Relaxed structures from a DFT study of these cases:
- an O vacancy with 2 N in place of 2 O beside it near the interface of amorphous HfO2 on amorphous InGaZn4O7
- an O vacancy near the interface of amorphous HfO2 on amorphous InGaZn4O7

They can include metastable forms and reference structures, such as a clean host or a free molecule. Learned potentials proposed many of the starting structures, and made any amorphous part.

A periodic cell (Ga11Hf40In11N2O154Zn44, charge +2), relaxed in r2SCAN:
262
Lattice="11 0 0 0 11 0 0 0 26.5684" pbc="T T T"
O 4.412 8.665 0.064
O 2.982 6.489 0.607
O 10.957 7.168 0.585
In 1.474 2.59 0.865
O 6.78 8.996 0.879
O 9.698 9.531 0.915
Zn 0.097 10.857 1.033
Zn 7.324 7.134 1.116
O 1.887 10.039 1.165
O 6.162 5.578 1.32
Zn 2.859 8.409 1.344
O 5.201 0.012 1.509
Zn 5.878 1.845 1.464
O 1.322 4.545 1.485
In 7.959 10.543 1.605
Zn 4.378 5.957 1.938
Zn 3.322 0.089 2.037
O 10.828 1.616 2.013
Zn 10.121 7.928 2.21
O 7.745 1.469 2.327
O 2.6 1.854 2.466
Zn 5.531 9.162 2.452
O 5.317 3.302 2.583
O 8.857 4.132 2.659
Zn 6.884 4.373 2.697
Ga 9.259 2.372 2.778
O 8.376 7.254 2.799
O 4.225 7.817 2.76
Zn 1.427 5.173 3.267
O 3.408 5.443 3.621
O 7.018 9.94 3.575
Zn 0.944 1.811 3.703
O 0.042 6.457 3.673
In 3.679 3.209 3.766
O 10.245 9.129 3.921
O 3.929 10.525 3.893
In 8.986 5.686 4.127
Zn 5.716 0.19 4.357
O 1.665 3.496 4.443
O 9.896 1.829 4.505
Ga 3.674 7.122 4.453
O 2.156 8.287 4.52
Zn 8.15 8.654 4.476
O 7.041 4.82 4.633
Zn 10.077 10.896 4.701
Ga 0.372 7.891 4.782
O 1.214 0.251 5.033
O 4.964 2 5.015
Ga 2.69 9.996 5.079
Zn 6.311 3.292 5.45
O 8.196 7.144 5.686
O 5.017 7.34 5.663
Zn 0.918 4.579 5.947
O 9.94 4.871 5.863
Zn 9.463 2.984 6.103
Zn 6.459 6.072 6.092
O 8.829 10.314 6.081
O 2.188 5.922 6.445
O 5.947 10.783 6.36
Ga 1.107 1.273 6.605
O 10.995 7.84 6.567
O 7.684 2.323 6.739
Zn 5.316 8.925 6.733
Zn 4.603 1.228 6.752
O 3.297 9.483 6.76
Ga 7.623 0.406 6.933
O 0.345 2.885 6.938
O 5.301 4.421 6.882
O 2.778 1.073 7.344
In 9.395 6.467 7.32
Zn 10.105 9.455 7.334
Zn 3.628 5.142 7.459
O 0.07 0.154 7.667
Zn 1.785 7.389 7.669
O 7.591 5.391 7.981
O 6.317 8.217 8.326
Ga 2.586 10.323 8.304
In 6.538 3.509 8.39
O 5.141 1.91 8.528
O 7.635 0.142 8.749
Zn 0.626 3.789 8.72
O 10.707 5.51 8.703
O 9.361 8.293 8.762
O 1.435 8.931 8.802
O 2.584 3.985 8.927
O 3.477 6.735 8.878
Zn 3.251 2.193 9.225
Ga 0.152 0.805 9.392
Zn 4.596 8.217 9.388
O 4.163 10.114 9.413
Zn 5.731 0.386 9.54
In 6.685 6.303 9.603
O 1.973 0.615 9.722
O 10.704 2.487 9.824
In 7.665 9.215 9.787
O 5.342 4.686 10.094
In 10.897 8.855 10.306
O 7.342 2.92 10.353
In 3.307 5.352 10.449
Ga 10.251 5.809 10.433
O 10.006 10.818 10.404
Zn 8.245 1.188 10.567
O 5.984 7.826 10.842
O 8.402 5.998 10.856
O 0.433 7.019 11.137
O 6.816 10.865 11.101
O 3.986 1.779 11.151
In 3.213 10.718 11.254
Zn 5.596 3.101 11.391
Zn 8.376 4.085 11.545
O 8.882 8.795 11.522
O 10.385 4.386 11.646
Zn 10.682 2.41 11.783
O 1.451 9.655 11.751
O 2.329 4.401 12.051
O 3.627 6.728 12.159
Zn 1.97 7.87 12.295
Zn 9.274 10.534 12.331
Zn 2.689 2.539 12.375
O 4.525 9.541 12.384
Zn 8.289 7.254 12.5
Ga 5.109 7.777 12.547
N 9.02 1.502 12.56
Zn 6.263 10.604 12.909
O 1.029 1.601 12.971
Zn 0.233 5.348 13.082
N 5.568 3.496 13.269
O 8.122 4.165 13.446
O 6.552 6.952 13.428
Zn 3.013 5.313 13.589
Zn 1.026 10.634 13.6
O 1.349 6.782 13.812
O 4.957 0.633 13.921
Zn 6.404 5.04 13.925
O 9.576 6.549 13.853
O 10.226 9.82 13.903
Ga 8.941 2.548 14.18
O 2.262 9.249 14.268
O 7.23 9.548 14.254
O 2.909 2.85 14.358
Zn 10.77 7.987 14.38
Zn 4.056 10.01 14.363
O 10.675 3.912 14.49
O 4.577 8.085 14.704
Hf 4.717 2.346 14.949
Hf 0.986 2.349 15.063
Hf 9.189 5.211 15.344
O 9.95 1.487 15.43
Hf 8.833 10.236 15.407
O 1.451 0.471 15.501
O 3.041 5.686 15.453
Hf 2.554 7.668 15.47
Hf 6.534 7.855 15.514
O 7.24 5.805 15.646
O 8.3 3.415 15.861
O 8.516 8.304 16.112
O 5.036 4 16.159
O 0.653 7.865 16.184
O 7.612 0.59 16.317
O 4.748 1.198 16.561
O 1.733 3.255 16.732
O 10.303 9.934 16.733
O 5.872 9.261 16.911
O 9.712 5.955 17.084
O 5.454 6.762 17.056
O 2.924 8.992 17.06
Hf 3.28 4.675 17.197
Hf 1.328 10.337 17.159
Hf 8.795 2.031 17.348
Hf 6.5 4.881 17.481
Hf 10.144 7.957 17.558
Hf 5.957 0.199 17.662
O 10.204 3.506 18.139
O 2 0.805 18.226
O 2.93 6.409 18.205
Hf 4.508 8.12 18.161
O 10.335 0.989 18.304
O 7.385 3.19 18.304
Hf 0.91 2.409 18.593
O 4.847 4.495 18.582
O 7.712 0.639 18.811
O 7.671 6.027 18.802
O 0.419 9.301 18.821
O 8.747 8.785 18.888
O 4.793 10.054 18.965
O 2.319 3.95 19.131
O 0.132 6.671 19.121
Hf 9.523 5.154 19.218
O 5.263 1.672 19.32
Hf 9.423 10.66 19.645
O 5.592 7.567 19.81
Hf 4.227 3.367 20.146
Hf 1.771 5.778 20.078
Hf 7.668 7.745 20.254
Hf 7.239 2.16 20.367
O 8.637 3.773 20.503
Hf 4.455 0.136 20.593
O 0.67 2.13 20.576
O 2.726 7.637 20.62
Hf 1.202 9.01 20.619
O 2.482 10.51 20.679
O 9.02 1.254 20.826
O 10.947 4.735 20.767
O 9.005 6.506 20.95
O 5.923 3.587 21.134
O 10.908 10.526 21.12
O 3.41 1.823 21.234
O 3.493 5.034 21.21
O 8.397 9.622 21.27
O 6.289 0.594 21.41
Hf 10.037 2.839 21.632
Hf 4.713 7.494 21.688
O 4.776 9.562 21.879
Hf 1.639 0.922 21.954
O 6.753 8.054 22.128
O 10.972 8.057 22.081
O 1.386 5.991 22.32
Hf 10.19 5.983 22.507
O 5.729 5.987 22.625
O 7.815 2.614 22.684
Hf 6.687 10.091 22.696
O 1.688 3.186 22.921
Hf 9.968 9.967 22.935
O 10.839 1.236 23.009
Hf 6.541 4.184 23.024
O 1.576 9.758 23.025
Hf 2.875 4.661 23.137
O 10.293 4.037 23.262
O 8.26 5.568 23.439
O 3.58 7.438 23.366
Hf 1.537 7.734 23.52
O 4.603 3.57 23.641
O 8.333 10.981 23.564
O 8.859 8.364 23.806
O 2.416 0.994 23.861
Hf 7.132 7.169 24.107
O 5.742 0.682 24.229
O 10.932 6.779 24.505
O 6.105 8.974 24.469
Hf 0.498 2.527 24.567
Hf 7.742 1.576 24.67
O 2.42 5.763 24.794
O 10.789 9.765 24.833
Hf 4.083 1.954 24.878
O 7.197 3.657 24.998
Zn 9.131 4.227 24.96
Hf 1.875 10.469 25.141
O 9.527 2.172 25.157
O 5.63 6.158 25.23
O 2.127 8.431 25.331
Hf 3.937 7.19 25.44
O 2.396 3.014 25.574
Hf 9.846 8.165 25.695
O 3.709 0.118 25.822
O 10.972 4.177 25.787
O 8.196 7.045 25.919
Hf 5.594 10.245 26.04
O 0.813 0.98 26.069
O 7.319 0.419 26.307
Zn 5.926 4.454 26.285
O 5.135 2.659 26.398
Hf 1.102 5.711 26.417

A periodic cell (Ga11Hf40In11N2O154Zn44, charge +4, net moment 2 μB), relaxed in r2SCAN:
262
Lattice="11 0 0 0 11 0 0 0 26.5684" pbc="T T T"
O 4.312 8.575 0.187
O 2.92 6.39 0.583
O 10.895 7.136 0.562
In 1.438 2.504 0.922
O 9.644 9.507 0.892
O 6.652 8.968 1.009
Zn 7.284 7.124 1.131
Zn 0.103 10.765 1.1
O 6.118 5.566 1.32
O 1.133 4.468 1.432
O 1.811 9.912 1.398
Zn 5.833 1.809 1.528
Zn 2.785 8.286 1.47
In 7.909 10.479 1.648
O 5.11 10.994 1.616
O 10.793 1.537 2.031
Zn 4.329 5.908 1.963
Zn 10.084 7.86 2.205
Zn 3.24 10.981 2.178
O 7.707 1.406 2.347
O 2.57 1.784 2.506
O 5.307 3.27 2.643
O 8.835 4.064 2.644
Zn 5.462 9.04 2.633
Zn 6.87 4.354 2.683
Ga 9.226 2.305 2.791
O 8.342 7.19 2.8
O 4.147 7.694 2.868
Zn 1.354 5.074 3.214
O 3.329 5.321 3.588
O 6.987 9.879 3.634
Zn 0.898 1.726 3.743
O 0.005 6.391 3.651
In 3.642 3.142 3.793
O 10.196 9.058 3.907
O 3.919 10.404 3.991
In 8.979 5.612 4.118
Zn 5.692 0.14 4.383
O 1.61 3.425 4.425
O 9.865 1.742 4.512
O 2.095 8.198 4.543
Zn 8.142 8.586 4.503
O 7.053 4.736 4.634
Ga 3.539 6.927 4.577
Zn 10.058 10.812 4.72
Ga 0.313 7.822 4.772
O 4.93 1.911 5.034
O 1.187 0.152 5.062
Ga 2.647 9.875 5.138
Zn 6.298 3.196 5.381
O 8.19 7.057 5.687
O 4.974 7.207 5.686
Zn 0.933 4.53 5.92
O 9.954 4.793 5.854
Zn 9.466 2.907 6.099
Zn 6.453 5.979 6.076
O 8.83 10.185 6.098
O 2.281 5.899 6.294
O 5.905 10.677 6.394
Ga 1.09 1.17 6.633
O 10.998 7.749 6.572
O 7.679 2.193 6.716
Zn 5.314 8.808 6.691
Zn 4.593 1.155 6.779
O 3.206 9.277 6.831
Ga 7.608 0.274 6.915
O 0.359 2.805 6.917
O 5.287 4.292 6.85
In 9.391 6.377 7.306
O 2.77 0.925 7.355
Zn 3.627 5.049 7.424
Zn 10.105 9.345 7.384
Zn 1.88 7.42 7.541
O 0.053 0.056 7.696
O 7.581 5.278 7.955
In 6.56 3.379 8.303
O 6.314 8.099 8.297
Ga 2.561 10.215 8.362
O 5.123 1.805 8.582
Zn 0.605 3.703 8.691
O 10.62 5.372 8.713
O 7.62 10.967 8.732
O 3.491 6.631 8.818
O 9.376 8.168 8.813
O 2.571 3.897 8.867
O 1.417 8.817 8.86
Zn 3.197 2.092 9.203
Zn 4.574 8.131 9.304
Ga 0.159 0.676 9.428
Zn 5.75 0.234 9.518
In 6.598 6.186 9.528
O 4.159 10.01 9.472
O 1.97 0.508 9.748
O 10.718 2.379 9.804
In 7.677 9.061 9.818
O 5.309 4.567 10.114
O 7.377 2.748 10.218
Zn 8.318 1.047 10.378
In 3.27 5.283 10.404
Ga 10.087 5.719 10.4
In 10.924 8.713 10.389
O 9.978 10.702 10.425
O 5.996 7.764 10.783
O 8.252 5.958 10.882
Zn 5.533 2.798 11.139
O 6.845 10.824 11.137
O 3.885 1.682 11.178
O 0.248 6.848 11.251
In 3.23 10.624 11.314
Zn 8.172 4.027 11.426
O 8.829 8.666 11.596
Zn 10.777 2.444 11.724
O 10.106 4.295 11.658
O 1.466 9.6 11.786
O 2.199 4.376 11.947
O 3.628 6.704 12.126
Zn 9.225 10.425 12.335
Zn 2.599 2.523 12.357
Ga 5.154 7.7 12.407
N 9.072 1.465 12.532
Zn 2.078 7.967 12.548
Zn 8.296 7.116 12.612
O 4.546 9.44 12.559
Zn 0.115 5.435 12.941
O 0.968 1.604 13.039
Zn 6.246 10.604 12.952
N 5.979 3.092 13.054
O 6.977 4.031 13.059
Zn 2.835 5.328 13.495
O 6.426 7.057 13.628
O 1.312 6.748 13.835
Zn 1.063 10.679 13.767
O 10.294 9.772 13.856
O 4.906 0.638 13.957
O 9.536 6.335 14.014
Ga 9.285 2.497 14.105
O 2.989 2.962 14.261
O 10.75 3.874 14.307
O 2.258 9.204 14.347
O 7.353 9.673 14.291
Zn 10.699 7.903 14.404
Zn 6.361 5.246 14.48
Zn 4.039 10.018 14.532
Hf 4.806 2.401 14.866
Hf 1.116 2.539 15.198
O 3.274 5.831 15.246
O 10.089 1.363 15.354
O 8.383 3.42 15.406
Hf 9.03 10.356 15.398
O 4.554 8.426 15.528
O 1.658 0.656 15.565
Hf 6.766 8.074 15.594
Hf 9.525 5.108 15.748
Hf 2.473 7.665 15.704
O 5.337 4.27 15.828
O 7.636 5.935 15.816
O 8.723 8.434 16.131
O 0.528 7.548 16.194
O 7.805 0.72 16.332
O 5.068 1.571 16.598
O 10.583 10.014 16.625
O 2.18 3.485 16.651
O 10.709 3.456 16.925
Hf 3.555 4.898 17.02
O 6.277 9.522 17.02
O 5.791 6.962 17.106
Hf 9.025 2.159 17.167
O 2.706 9.279 17.232
Hf 1.405 10.773 17.366
O 9.784 6.095 17.539
Hf 6.658 5.225 17.554
O 3.158 6.787 17.633
Hf 6.185 0.467 17.709
Hf 10.274 8.175 17.663
Hf 4.617 8.49 17.843
O 8.223 3.929 17.926
O 2.2 1.324 18.27
O 10.476 1.291 18.315
O 5.026 4.45 18.425
Hf 1.03 2.861 18.521
O 4.737 10.369 18.72
O 7.891 1.066 18.828
O 8.693 8.986 18.818
O 0.259 9.712 18.871
O 2.535 4.287 19.006
O 7.477 6.234 19.08
O 5.444 1.81 19.398
Hf 9.241 5.224 19.372
O 0.493 7.254 19.378
O 5.563 7.987 19.746
Hf 9.525 10.818 19.677
O 0.099 4.496 19.954
Hf 4.283 3.442 20.081
Hf 1.733 5.836 20.189
Hf 7.649 7.993 20.277
Hf 4.414 0.168 20.483
O 0.845 2.127 20.498
O 8.676 3.665 20.508
Hf 1.148 8.943 20.529
O 2.476 10.501 20.499
Hf 7.229 2.123 20.713
O 2.756 7.635 20.715
O 9.068 6.606 20.941
O 9.096 1.262 21.062
O 5.928 3.736 21.139
O 3.475 1.85 21.192
O 8.667 9.606 21.185
O 0.028 10.58 21.176
O 6.316 0.391 21.317
O 3.439 5.001 21.255
Hf 10.295 2.877 21.544
Hf 4.679 7.625 21.612
Hf 1.683 0.859 21.892
O 4.559 9.673 21.934
O 0.003 8.186 22.145
O 1.174 5.944 22.213
O 6.718 8.308 22.171
O 5.778 6.118 22.49
O 7.386 2.509 22.783
Hf 9.928 6.326 22.778
Hf 9.858 10.049 22.845
O 1.46 3.215 22.88
O 10.095 4.282 22.947
O 10.849 1.248 22.965
O 1.793 9.775 23.035
Hf 6.292 10.23 22.95
Hf 6.348 4.274 23.13
Hf 2.72 4.648 23.117
O 3.584 7.357 23.332
Hf 1.588 7.757 23.47
O 8.092 5.579 23.564
O 8.147 10.871 23.606
O 4.447 3.603 23.683
O 8.926 8.137 23.673
O 2.346 1.079 23.871
Hf 7.015 7.248 24.081
O 5.594 0.676 24.261
Hf 0.484 2.408 24.6
O 10.976 6.822 24.561
O 5.858 8.919 24.597
Hf 7.637 1.554 24.734
O 10.753 9.751 24.735
Zn 9.091 4.161 24.798
O 2.356 5.778 24.75
Hf 3.986 1.978 24.969
O 9.476 2.122 25.02
Hf 1.837 10.44 25.05
O 7.16 3.621 25.051
O 5.572 6.052 25.121
O 2.14 8.432 25.298
Hf 3.901 7.158 25.449
O 2.325 3.025 25.635
O 10.912 4.174 25.577
Hf 9.828 8.195 25.703
O 3.602 0.108 25.877
O 8.082 7.245 25.903
O 0.776 0.915 26.087
Hf 5.441 10.19 26.249
O 7.205 0.362 26.337
Zn 5.914 4.431 26.329
O 5.104 2.631 26.445
Hf 1.028 5.66 26.373

A periodic cell (Ga11Hf40In11N2O154Zn44, charge +2), relaxed in r2SCAN:
262
Lattice="11 0 0 0 11 0 0 0 26.5684" pbc="T T T"
O 4.315 8.559 0.173
O 2.91 6.387 0.597
O 10.885 7.115 0.563
In 1.429 2.503 0.903
O 9.649 9.492 0.882
O 6.663 8.957 0.989
Zn 7.294 7.114 1.123
Zn 0.102 10.753 1.106
O 6.127 5.559 1.304
O 1.153 4.463 1.441
O 1.814 9.906 1.409
Zn 5.849 1.788 1.496
Zn 2.794 8.283 1.473
In 7.918 10.471 1.631
O 5.115 10.977 1.593
O 10.799 1.534 2.032
Zn 4.35 5.928 1.961
Zn 10.089 7.873 2.198
Zn 3.249 10.988 2.164
O 7.724 1.401 2.341
O 2.579 1.796 2.484
O 5.316 3.272 2.576
O 8.848 4.071 2.643
Zn 5.472 9.05 2.62
Zn 6.878 4.354 2.681
Ga 9.236 2.311 2.797
O 8.354 7.194 2.787
O 4.158 7.707 2.87
Zn 1.383 5.095 3.21
O 3.361 5.332 3.578
O 0.034 6.422 3.636
O 7.002 9.884 3.614
Zn 0.918 1.751 3.736
In 3.674 3.154 3.762
O 10.204 9.091 3.895
O 3.939 10.458 3.985
In 8.998 5.633 4.114
Zn 5.728 0.169 4.369
O 1.645 3.444 4.42
O 9.887 1.782 4.52
O 2.119 8.245 4.523
Zn 8.166 8.627 4.521
O 7.065 4.769 4.616
Ga 3.543 6.932 4.604
Zn 10.081 10.845 4.732
Ga 0.337 7.862 4.752
O 4.979 1.96 5
O 1.194 0.18 5.054
Ga 2.674 9.917 5.136
Zn 6.35 3.232 5.425
O 8.234 7.086 5.675
O 5.018 7.247 5.661
O 9.997 4.84 5.845
Zn 0.979 4.574 5.912
Zn 9.5 2.955 6.123
Zn 6.493 6.019 6.082
O 8.844 10.224 6.098
O 2.346 5.965 6.22
O 5.947 10.725 6.363
Ga 1.108 1.223 6.624
O 0.044 7.801 6.554
Zn 4.621 1.198 6.74
O 7.709 2.252 6.719
Zn 5.367 8.85 6.671
O 5.326 4.355 6.844
O 3.258 9.303 6.811
Ga 7.64 0.327 6.946
O 0.406 2.872 6.917
O 2.796 0.941 7.285
In 9.441 6.432 7.314
Zn 3.668 5.121 7.406
Zn 10.165 9.414 7.384
Zn 1.957 7.522 7.491
O 0.031 0.166 7.687
O 7.627 5.326 7.929
In 6.555 3.45 8.347
O 6.377 8.157 8.27
Ga 2.631 10.298 8.347
O 5.125 1.873 8.508
Zn 0.657 3.74 8.719
O 10.681 5.418 8.71
O 7.619 0.058 8.751
O 2.629 3.974 8.826
O 3.494 6.733 8.76
O 9.4 8.216 8.771
O 1.436 8.936 8.779
Zn 3.277 2.19 9.245
Zn 4.648 8.192 9.27
Ga 0.189 0.748 9.44
O 4.202 10.068 9.448
Zn 5.775 0.362 9.511
In 6.727 6.278 9.523
O 2.046 0.615 9.729
In 7.748 9.201 9.812
O 10.823 2.447 9.869
O 5.344 4.719 10.09
O 7.319 2.891 10.261
In 10.982 8.779 10.321
In 3.297 5.386 10.358
Ga 10.245 5.78 10.431
O 10.078 10.679 10.388
O 6.041 7.823 10.758
Zn 8.117 1.231 10.869
O 8.382 6.004 10.86
O 0.445 6.956 11.146
O 6.756 10.826 11.13
O 4.071 1.778 11.175
In 3.312 10.712 11.302
Zn 5.6 3.144 11.385
Zn 8.341 4.075 11.412
O 8.864 8.722 11.582
O 10.29 4.355 11.669
Zn 10.722 2.365 11.808
O 1.549 9.685 11.777
O 2.355 4.372 11.905
O 3.621 6.767 12.081
Zn 9.405 10.476 12.313
Zn 2.742 2.549 12.355
Ga 5.152 7.748 12.356
Zn 2.021 7.96 12.459
N 9.1 1.423 12.581
Zn 8.27 7.183 12.573
O 4.556 9.476 12.551
O 1.143 1.609 12.999
Zn 6.268 10.61 12.973
Zn 0.089 5.376 13.096
O 7.628 3.846 13.197
N 6.16 3.458 13.274
Zn 2.854 5.369 13.436
O 6.396 7.047 13.559
Zn 1.133 10.627 13.699
O 1.276 6.753 13.777
O 10.357 9.761 13.874
O 4.921 0.609 14.011
O 9.485 6.412 13.984
Ga 9.022 2.532 14.102
O 3.101 2.934 14.308
Zn 6.149 5.178 14.303
O 2.27 9.142 14.346
O 7.362 9.646 14.259
Zn 10.717 7.922 14.391
O 10.684 3.912 14.465
Zn 4.044 9.965 14.532
Hf 4.962 2.441 14.799
Hf 1.12 2.416 15.009
O 3.095 5.731 15.24
Hf 9.02 10.379 15.348
O 10.089 1.484 15.399
O 1.638 0.576 15.544
Hf 6.725 8.036 15.538
O 4.532 8.293 15.471
O 8.38 3.416 15.642
Hf 9.37 5.206 15.677
O 7.448 5.865 15.682
Hf 2.443 7.614 15.703
O 5.181 4.331 15.963
O 8.671 8.447 16.096
O 0.485 7.462 16.191
O 7.78 0.704 16.311
O 5.095 1.655 16.575
O 1.787 3.453 16.626
O 10.539 9.973 16.596
O 6.152 9.571 16.891
Hf 3.366 4.771 16.996
O 5.932 7.058 17.201
O 2.675 9.229 17.228
Hf 8.939 2.159 17.261
Hf 1.356 10.742 17.354
Hf 6.502 5.163 17.533
O 9.523 6.16 17.46
O 3.202 6.711 17.571
Hf 10.194 8.15 17.61
Hf 6.136 0.456 17.66
O 10.288 3.716 17.694
Hf 4.615 8.457 17.826
O 7.789 3.697 18.148
O 10.461 1.163 18.264
O 2.161 1.281 18.257
O 4.858 4.502 18.474
Hf 0.916 2.783 18.6
O 4.734 10.327 18.721
O 7.846 0.954 18.831
O 8.632 8.908 18.819
O 0.203 9.633 18.851
O 2.415 4.215 19.006
O 7.438 6.079 19.137
Hf 9.191 4.993 19.23
O 0.512 7.168 19.329
O 5.393 1.775 19.382
Hf 9.48 10.742 19.671
O 5.527 7.928 19.752
Hf 4.231 3.394 20.074
O 0.032 4.464 20.188
Hf 1.652 5.75 20.232
Hf 7.643 7.846 20.251
Hf 4.391 0.123 20.477
O 0.783 2.044 20.528
Hf 1.12 8.866 20.487
O 2.455 10.421 20.492
O 8.642 3.625 20.61
Hf 7.205 2.095 20.654
O 2.707 7.563 20.774
O 9.104 6.515 20.897
O 9.072 1.211 21.032
O 5.879 3.671 21.133
O 3.421 1.783 21.189
O 8.631 9.539 21.192
O 0.006 10.508 21.162
O 6.281 0.389 21.325
O 3.379 4.917 21.268
Hf 10.254 2.839 21.596
Hf 4.652 7.577 21.602
Hf 1.653 0.774 21.894
O 4.561 9.628 21.924
O -0.001 8.128 22.127
O 6.704 8.228 22.164
O 1.161 5.892 22.282
O 5.721 6.055 22.484
Hf 9.912 6.255 22.729
O 7.375 2.459 22.77
Hf 9.846 9.984 22.826
O 1.436 3.16 22.884
Hf 6.319 10.167 22.906
O 10.826 1.171 22.985
O 10.092 4.206 23.049
O 1.768 9.74 23.047
Hf 6.342 4.22 23.1
Hf 2.7 4.58 23.14
O 3.583 7.357 23.358
O 8.064 5.534 23.516
Hf 1.576 7.711 23.462
O 8.15 10.827 23.606
O 4.444 3.546 23.676
O 8.923 8.075 23.655
O 2.332 1.031 23.867
Hf 7.001 7.192 24.066
O 5.592 0.607 24.254
Hf 0.46 2.371 24.597
O 10.965 6.775 24.564
O 5.883 8.887 24.586
Hf 7.626 1.52 24.706
O 10.734 9.708 24.732
Zn 9.08 4.129 24.839
O 2.364 5.736 24.767
Hf 3.98 1.92 24.945
O 9.459 2.08 25.036
O 7.156 3.594 25.044
O 5.557 6.024 25.127
Hf 1.816 10.398 25.05
O 2.112 8.392 25.307
Hf 3.891 7.134 25.45
O 2.322 2.986 25.607
O 10.908 4.121 25.639
Hf 9.823 8.146 25.682
O 3.592 0.063 25.868
O 8.078 7.192 25.888
O 0.768 0.886 26.089
Hf 5.448 10.166 26.215
O 7.199 0.356 26.335
Zn 5.9 4.4 26.323
O 5.098 2.595 26.413
Hf 1.023 5.647 26.372
